Relaxed structures: Fd-3m LaPt2(111) on R-3m Ge4As2Te7(0001)

4 cells of LaPt2(111) on 7 of Ge4As2Te7(0001), with [01-1] along [41-50]; the film is strained by −0.7% and −0.7% in the plane and +0.8% along its normal. The learned potential PET-MAD placed the film on the substrate, for up to three pairs of terminations. DFT then relaxed up to 6 Å on each side of the interface, with the rest of the substrate held and the rest of the film rigid, and the same atoms of each slab alone.

The interface (14 As, 28 Ge, 24 La, 48 Pt and 49 Te atoms), relaxed in r2SCAN+rVV10:
163
Lattice="-2.0711 10.762 0 -8.2846 -7.1746 0 0 0 50.4" pbc="T T F"
Te -8.283 -7.174 7.396
Te -6.212 -3.586 7.396
Te -8.283 0.001 7.396
Te -4.141 0.001 7.396
Te -6.212 3.588 7.396
Te -2.07 3.588 7.396
Te -4.141 7.176 7.396
As -8.284 -4.783 8.933
As -6.213 -1.195 8.933
As -2.07 -1.195 8.933
As -8.284 2.392 8.933
As -4.141 2.392 8.933
As -6.213 5.979 8.933
As -2.07 5.979 8.933
Te -8.28 -2.39 10.769
Te -4.138 -2.39 10.769
Te -6.209 1.198 10.769
Te -2.067 1.198 10.769
Te -8.28 4.785 10.769
Te -4.138 4.785 10.769
Te -2.067 8.372 10.769
Ge -6.213 -3.587 12.433
Ge -8.285 0 12.433
Ge -4.142 0 12.433
Ge 0 0 12.433
Ge -6.213 3.587 12.433
Ge -2.071 3.587 12.433
Ge -4.142 7.175 12.433
Te -8.285 -4.783 14.229
Te -6.213 -1.196 14.229
Te -2.071 -1.196 14.229
Te -8.285 2.392 14.229
Te -4.142 2.392 14.229
Te -6.213 5.979 14.229
Te -2.071 5.979 14.229
Ge -8.285 -2.392 15.942
Ge -4.142 -2.392 15.942
Ge -6.213 1.196 15.942
Ge -2.071 1.196 15.942
Ge -8.285 4.783 15.942
Ge -4.142 4.783 15.942
Ge -2.071 8.37 15.942
Te -6.213 -3.587 17.702
Te -8.285 0 17.702
Te -4.142 0 17.702
Te 0 0 17.702
Te -6.213 3.587 17.702
Te -2.071 3.587 17.702
Te -4.142 7.175 17.702
Ge -8.285 -4.783 19.463
Ge -6.213 -1.196 19.463
Ge -2.071 -1.196 19.463
Ge -8.285 2.392 19.463
Ge -4.142 2.392 19.463
Ge -6.213 5.979 19.463
Ge -2.071 5.979 19.463
Te -8.285 -2.392 21.176
Te -4.142 -2.392 21.176
Te -6.213 1.196 21.176
Te -2.071 1.196 21.176
Te -8.285 4.783 21.176
Te -4.142 4.783 21.176
Te -2.071 8.37 21.176
Ge -6.213 -3.587 22.971
Ge -8.285 0 22.971
Ge -4.142 0 22.971
Ge 0 0 22.971
Ge -6.213 3.587 22.971
Ge -2.071 3.587 22.971
Ge -4.142 7.175 22.971
Te -8.262 -4.812 24.615
Te -6.261 -1.204 24.613
Te -6.204 6.012 24.609
Te -2.022 -1.192 24.674
Te -8.335 2.351 24.68
Te -4.15 2.383 24.673
Te -2.097 6.04 24.692
As -2.064 8.363 26.173
As -6.192 1.021 26.419
As -1.923 1.313 26.427
As -4.325 4.853 26.444
As -8.344 -2.298 26.53
As -4.015 -2.345 26.512
As -8.324 4.697 26.533
Te -6.202 -3.573 27.846
Te -3.74 -0.016 28.087
Te -6.439 3.239 28.085
Te -2.262 3.933 28.082
Te -7.97 -0.052 28.303
Te -0.117 0.293 28.308
Te -4.346 6.914 28.32
Pt -2.115 -0.081 30.212
Pt -7.299 1.877 30.214
Pt -3.025 5.373 30.214
Pt -6.208 -3.595 30.336
La -2.068 8.365 30.365
La -5.478 -0.626 30.619
La -0.857 2.748 30.62
La -6.09 5.043 30.618
Pt -7.802 0.314 32.422
Pt -0.524 0.277 32.429
Pt -3.138 1.17 32.447
Pt -3.597 3.87 32.447
Pt -4.112 6.589 32.429
Pt -6.713 -5.088 32.533
Pt -4.659 -3.276 32.531
Pt -7.258 -2.401 32.533
Pt -2.611 -1.495 32.477
Pt -5.708 2.114 32.455
Pt -8.281 3.006 32.477
Pt -1.543 5.651 32.473
La -2.074 8.373 33.982
La -5.175 -0.57 34.081
La -1.061 2.984 34.084
La -6.193 4.772 34.081
Pt -8.29 -1.152 34.695
Pt -4.14 2.394 34.681
Pt -9.356 4.165 34.697
Pt -5.143 7.755 34.697
La -2.068 -0.021 35.243
La -7.273 1.794 35.242
La -3.098 5.39 35.241
La -6.215 -3.591 35.274
Pt -8.283 -5.376 36.94
Pt -8.802 -2.687 36.94
Pt -4.141 -1.789 36.94
Pt -6.731 -0.891 36.941
Pt -9.319 0.004 36.94
Pt -4.659 0.9 36.94
Pt -9.837 2.694 36.94
Pt -2.589 2.696 36.941
Pt -5.177 3.592 36.94
Pt -7.766 4.49 36.941
Pt -5.695 6.281 36.94
Pt -3.624 8.077 36.941
La -6.217 -3.582 38.627
La -2.074 0.005 38.627
La -7.252 1.799 38.627
La -3.11 5.386 38.627
Pt -5.178 -0.594 39.199
Pt -1.036 2.993 39.199
Pt -6.214 4.787 39.199
Pt -2.071 8.374 39.199
La -8.287 -1.191 39.712
La -4.145 2.396 39.712
La -9.322 4.19 39.712
La -5.18 7.777 39.712
Pt -7.752 -3.872 41.473
Pt -5.698 -2.09 41.483
Pt -3.61 -0.284 41.473
Pt -6.217 0.622 41.477
Pt -8.787 1.509 41.473
Pt -1.556 1.497 41.483
Pt -6.734 3.291 41.483
Pt -2.075 4.209 41.477
Pt -4.645 5.097 41.473
Pt -7.253 6.003 41.477
Pt -2.591 6.878 41.483
Pt -3.11 9.59 41.477
La -8.298 -1.179 42.998
La -4.155 2.408 42.998
La -9.333 4.202 42.998
La -5.191 7.789 42.998

The strained slab of Fd-3m LaPt2(111) alone (24 La and 48 Pt atoms), relaxed in r2SCAN+rVV10:
72
Lattice="-2.0711 10.762 0 -8.2846 -7.1746 0 0 0 25.92" pbc="T T F"
Pt -6.2 -3.569 6.606
Pt -2.074 0.006 6.607
Pt -7.266 1.798 6.607
Pt -3.113 5.366 6.607
La -5.178 -0.642 6.91
La -1.083 2.974 6.912
La -6.232 4.772 6.915
La -2.067 8.358 6.913
Pt -6.729 -5.075 8.819
Pt -4.669 -3.283 8.828
Pt -7.256 -2.399 8.822
Pt -2.585 -1.489 8.822
Pt -7.758 0.304 8.824
Pt -0.527 0.307 8.824
Pt -3.11 1.191 8.826
Pt -5.705 2.103 8.822
Pt -8.286 2.988 8.824
Pt -3.621 3.893 8.829
Pt -1.563 5.692 8.821
Pt -4.144 6.574 8.821
La -5.179 -0.592 10.408
La -1.034 2.995 10.408
La -6.214 4.79 10.409
La -2.072 8.376 10.408
Pt -8.287 -1.197 11.033
Pt -4.145 2.39 11.035
Pt -9.322 4.184 11.033
Pt -5.18 7.772 11.034
La -6.219 -3.595 11.594
La -2.075 -0.006 11.593
La -7.253 1.788 11.593
La -3.11 5.374 11.594
Pt -8.285 -5.378 13.282
Pt -8.803 -2.689 13.282
Pt -4.143 -1.791 13.282
Pt -6.732 -0.893 13.282
Pt -9.32 0.003 13.282
Pt -4.661 0.899 13.282
Pt -9.839 2.692 13.282
Pt -2.59 2.694 13.282
Pt -5.178 3.59 13.282
Pt -7.768 4.488 13.282
Pt -5.697 6.28 13.282
Pt -3.626 8.075 13.282
La -6.218 -3.584 14.969
La -2.076 0.003 14.969
La -7.254 1.797 14.969
La -3.111 5.385 14.969
Pt -5.18 -0.596 15.54
Pt -1.037 2.992 15.54
Pt -6.215 4.785 15.54
Pt -2.073 8.373 15.54
La -8.289 -1.193 16.053
La -4.146 2.395 16.053
La -9.324 4.188 16.053
La -5.182 7.776 16.053
Pt -7.753 -3.873 17.815
Pt -5.7 -2.092 17.824
Pt -3.611 -0.286 17.815
Pt -6.219 0.621 17.819
Pt -8.789 1.508 17.815
Pt -1.558 1.496 17.824
Pt -6.735 3.289 17.824
Pt -2.076 4.208 17.819
Pt -4.647 5.095 17.815
Pt -7.254 6.002 17.819
Pt -2.593 6.877 17.824
Pt -3.112 9.589 17.819
La -8.299 -1.181 19.34
La -4.157 2.406 19.34
La -9.335 4.2 19.34
La -5.193 7.787 19.34

The interface (14 As, 28 Ge, 24 La, 48 Pt and 49 Te atoms), relaxed in r2SCAN+rVV10:
163
Lattice="-2.0711 10.762 0 -8.2846 -7.1746 0 0 0 50.4" pbc="T T F"
Te -8.283 -7.174 7.197
Te -6.212 -3.586 7.197
Te -8.283 0.001 7.197
Te -4.141 0.001 7.197
Te -6.212 3.588 7.197
Te -2.07 3.588 7.197
Te -4.141 7.176 7.197
As -8.284 -4.783 8.733
As -6.213 -1.195 8.733
As -2.07 -1.195 8.733
As -8.284 2.392 8.733
As -4.141 2.392 8.733
As -6.213 5.979 8.733
As -2.07 5.979 8.733
Te -8.28 -2.39 10.569
Te -4.138 -2.39 10.569
Te -6.209 1.198 10.569
Te -2.067 1.198 10.569
Te -8.28 4.785 10.569
Te -4.138 4.785 10.569
Te -2.067 8.372 10.569
Ge -6.213 -3.587 12.233
Ge -8.285 0 12.233
Ge -4.142 0 12.233
Ge 0 0 12.233
Ge -6.213 3.587 12.233
Ge -2.071 3.587 12.233
Ge -4.142 7.175 12.233
Te -8.285 -4.783 14.029
Te -6.213 -1.196 14.029
Te -2.071 -1.196 14.029
Te -8.285 2.392 14.029
Te -4.142 2.392 14.029
Te -6.213 5.979 14.029
Te -2.071 5.979 14.029
Ge -8.285 -2.392 15.742
Ge -4.142 -2.392 15.742
Ge -6.213 1.196 15.742
Ge -2.071 1.196 15.742
Ge -8.285 4.783 15.742
Ge -4.142 4.783 15.742
Ge -2.071 8.37 15.742
Te -6.213 -3.587 17.503
Te -8.285 0 17.503
Te -4.142 0 17.503
Te 0 0 17.503
Te -6.213 3.587 17.503
Te -2.071 3.587 17.503
Te -4.142 7.175 17.503
Ge -8.285 -4.783 19.263
Ge -6.213 -1.196 19.263
Ge -2.071 -1.196 19.263
Ge -8.285 2.392 19.263
Ge -4.142 2.392 19.263
Ge -6.213 5.979 19.263
Ge -2.071 5.979 19.263
Te -8.285 -2.392 20.976
Te -4.142 -2.392 20.976
Te -6.213 1.196 20.976
Te -2.071 1.196 20.976
Te -8.285 4.783 20.976
Te -4.142 4.783 20.976
Te -2.071 8.37 20.976
Ge -6.213 -3.587 22.772
Ge -8.285 0 22.772
Ge -4.142 0 22.772
Ge 0 0 22.772
Ge -6.213 3.587 22.772
Ge -2.071 3.587 22.772
Ge -4.142 7.175 22.772
Te -4.155 2.317 24.403
Te -8.255 2.43 24.444
Te -6.277 6.037 24.394
Te -2.008 6 24.394
Te -8.338 -4.778 24.474
Te -6.231 -1.195 24.465
Te -2.055 -1.249 24.458
As -4.158 4.783 25.971
As -4.397 -2.643 26.199
As -8.391 -2.03 26.207
As -5.881 1.123 26.187
As -8.438 4.29 26.443
As -2.461 8.725 26.548
As -1.58 1.378 26.56
Te -6.13 3.551 27.551
Te -2.118 3.749 27.585
Te -4.253 7.072 27.583
Te -6.195 -3.667 27.953
Te -8.402 0.055 27.952
Te -4.087 0.071 27.95
Te -10.254 3.607 29.813
La -6.204 -1.177 30.201
La -2.537 2.033 30.193
La -7.164 4.877 30.208
La -2.599 7.511 30.231
Pt -7.746 -5.61 32.028
Pt -1.544 -0.353 32.014
Pt -9.206 2.383 32.025
Pt -4.64 3.284 32.02
Pt -2.529 5.085 32.021
Pt -5.124 6.013 32.02
Pt -5.662 -3.789 32.077
Pt -8.272 -2.95 32.1
Pt -3.588 -2.124 32.07
Pt -8.695 -0.329 32.063
Pt -4.151 0.562 32.057
Pt -6.642 1.489 32.09
La -2.038 2.393 33.618
La -7.211 4.177 33.628
La -3.058 7.777 33.642
La -6.166 -1.198 33.678
Pt -7.213 -4.224 34.283
Pt -3.025 -0.592 34.274
Pt -8.269 1.22 34.277
Pt -4.103 4.781 34.261
La -10.312 3.605 34.802
La -6.16 7.179 34.847
La -9.276 -1.802 34.854
La -5.141 1.803 34.853
Pt -8.762 -4.493 36.519
Pt -6.689 -2.699 36.519
Pt -4.619 -0.905 36.519
Pt -7.207 -0.007 36.519
Pt -9.797 0.888 36.519
Pt -2.547 0.888 36.519
Pt -7.725 2.682 36.519
Pt -3.064 3.58 36.519
Pt -5.655 4.476 36.519
Pt -8.242 5.373 36.519
Pt -3.583 6.269 36.519
Pt -4.1 8.961 36.519
La -9.281 -1.801 38.198
La -5.139 1.787 38.198
La -10.317 3.58 38.198
La -6.174 7.168 38.198
Pt -6.172 -1.206 38.761
Pt -2.03 2.382 38.761
Pt -7.208 4.175 38.761
Pt -3.066 7.763 38.761
La -7.21 -4.194 39.389
La -3.068 -0.607 39.389
La -8.246 1.187 39.389
La -4.104 4.774 39.389
Pt -5.129 -2.391 40.998
Pt -7.723 -1.512 40.993
Pt -5.663 0.298 41.002
Pt -0.987 1.196 40.998
Pt -3.581 2.075 40.993
Pt -6.164 2.99 40.998
Pt -8.758 3.869 40.993
Pt -1.521 3.885 41.002
Pt -6.699 5.679 41.002
Pt -2.022 6.577 40.998
Pt -4.616 7.456 40.993
Pt -2.556 9.266 41.002
La -7.207 -4.177 42.937
La -3.064 -0.59 42.937
La -8.242 1.204 42.937
La -4.1 4.791 42.937
Pt -9.262 -1.778 43.222
Pt -5.12 1.809 43.222
Pt -10.298 3.603 43.222
Pt -6.156 7.19 43.222

The strained slab of Fd-3m LaPt2(111) alone (24 La and 48 Pt atoms), relaxed in r2SCAN+rVV10:
72
Lattice="-2.0711 10.762 0 -8.2846 -7.1746 0 0 0 25.92" pbc="T T F"
La -6.2 -1.196 6.607
La -2.058 2.391 6.607
La -7.236 4.183 6.607
La -3.092 7.77 6.607
Pt -7.671 -5.725 8.123
Pt -5.74 -3.743 8.114
Pt -8.424 -3.052 8.125
Pt -3.53 -2.136 8.123
Pt -8.705 -0.344 8.121
Pt -1.598 -0.155 8.114
Pt -4.282 0.537 8.126
Pt -6.775 1.641 8.114
Pt -9.46 2.329 8.124
Pt -4.564 3.245 8.121
Pt -2.632 5.227 8.114
Pt -5.316 5.918 8.126
La -6.24 -1.193 9.883
La -2.098 2.395 9.883
La -7.275 4.188 9.883
La -3.133 7.776 9.883
Pt -7.271 -4.18 10.375
Pt -3.129 -0.592 10.375
Pt -8.308 1.201 10.375
Pt -4.165 4.788 10.375
La -4.166 -3.576 10.937
La -0.023 0.011 10.937
La -5.202 1.804 10.938
La -1.059 5.391 10.938
Pt -6.232 -5.386 12.646
Pt -6.751 -2.696 12.645
Pt -2.09 -1.798 12.646
Pt -4.681 -0.902 12.645
Pt -7.268 -0.005 12.646
Pt -2.608 0.891 12.645
Pt -7.786 2.685 12.645
Pt -0.538 2.685 12.645
Pt -3.126 3.583 12.646
Pt -5.716 4.479 12.645
Pt -3.644 6.272 12.645
Pt -1.574 8.066 12.645
La -4.164 -3.591 14.324
La -0.022 -0.004 14.324
La -5.2 1.79 14.324
La -1.058 5.377 14.324
Pt -6.234 -1.203 14.887
Pt -2.091 2.385 14.887
Pt -7.269 4.178 14.887
Pt -3.127 7.766 14.887
La -7.272 -4.191 15.515
La -3.129 -0.604 15.515
La -8.307 1.19 15.515
La -4.165 4.777 15.515
Pt -5.19 -2.389 17.125
Pt -7.784 -1.509 17.119
Pt -5.724 0.301 17.129
Pt -1.048 1.199 17.125
Pt -3.642 2.078 17.119
Pt -6.226 2.992 17.125
Pt -8.82 3.872 17.119
Pt -1.582 3.888 17.129
Pt -6.76 5.682 17.129
Pt -2.083 6.58 17.125
Pt -4.678 7.459 17.119
Pt -2.618 9.269 17.129
La -7.268 -4.174 19.063
La -3.126 -0.587 19.063
La -8.304 1.207 19.063
La -4.161 4.794 19.063
Pt -4.146 -3.569 19.348
Pt -0.003 0.018 19.348
Pt -5.181 1.812 19.348
Pt -1.039 5.399 19.348
